Relaxed structures from a DFT study of gaseous ZnMe(OPh); name: methyl(phenoxo)zinc

They can include metastable forms and fragments. An ion may have rearranged or come apart. Learned potentials proposed many of the starting structures.

The neutral form of ZnMe(OPh) (7 C, 8 H, 1 O and 1 Zn atoms, singlet), relaxed in ωB97X-D3(BJ):
17
pbc="F F F"
Zn 0.269 1.363 -1.996
C 0.506 1.356 -3.903
H 0.712 0.336 -4.263
H -0.399 1.723 -4.413
H 1.35 1.999 -4.197
C -0.244 0.744 2.009
C -0.374 -0.296 2.927
C -0.337 -1.631 2.51
C -0.167 -1.911 1.154
C -0.036 -0.875 0.228
C -0.073 0.467 0.642
O 0.049 1.498 -0.219
H -0.272 1.789 2.328
H -0.507 -0.06 3.987
H -0.439 -2.442 3.235
H -0.136 -2.949 0.807
H 0.097 -1.11 -0.836

The cation of ZnMe(OPh) (7 C, 8 H, 1 O and 1 Zn atoms, charge +1, doublet), relaxed in ωB97X-D3(BJ):
17
pbc="F F F"
Zn 1.831 -0.549 1.666
C 3.627 -1.04 2.104
H 4.162 -0.168 2.508
H 3.619 -1.839 2.86
H 4.151 -1.4 1.206
C -2.026 0.548 0.419
C -2.809 0.794 -0.681
C -2.26 0.672 -1.981
C -0.903 0.295 -2.172
C -0.101 0.042 -1.09
C -0.641 0.162 0.246
O 0.061 -0.06 1.29
H -2.406 0.631 1.44
H -3.855 1.085 -0.56
H -2.889 0.87 -2.853
H -0.506 0.207 -3.186
H 0.945 -0.251 -1.216

The anion of ZnMe(OPh) (7 C, 8 H, 1 O and 1 Zn atoms, charge -1, doublet), relaxed in ωB97X-D3(BJ):
17
pbc="F F F"
Zn 0.385 1.847 -2.382
C 1.052 3.086 -0.911
H 0.199 3.598 -0.425
H 1.593 2.515 -0.134
H 1.724 3.866 -1.311
C -0.625 0.121 0.299
C -0.9 -0.5 1.516
C -0.7 -1.875 1.694
C -0.214 -2.618 0.609
C 0.066 -2.01 -0.612
C -0.129 -0.614 -0.813
O 0.131 -0.074 -1.976
H -0.783 1.197 0.182
H -1.281 0.105 2.347
H -0.918 -2.356 2.652
H -0.047 -3.696 0.72
H 0.446 -2.593 -1.457
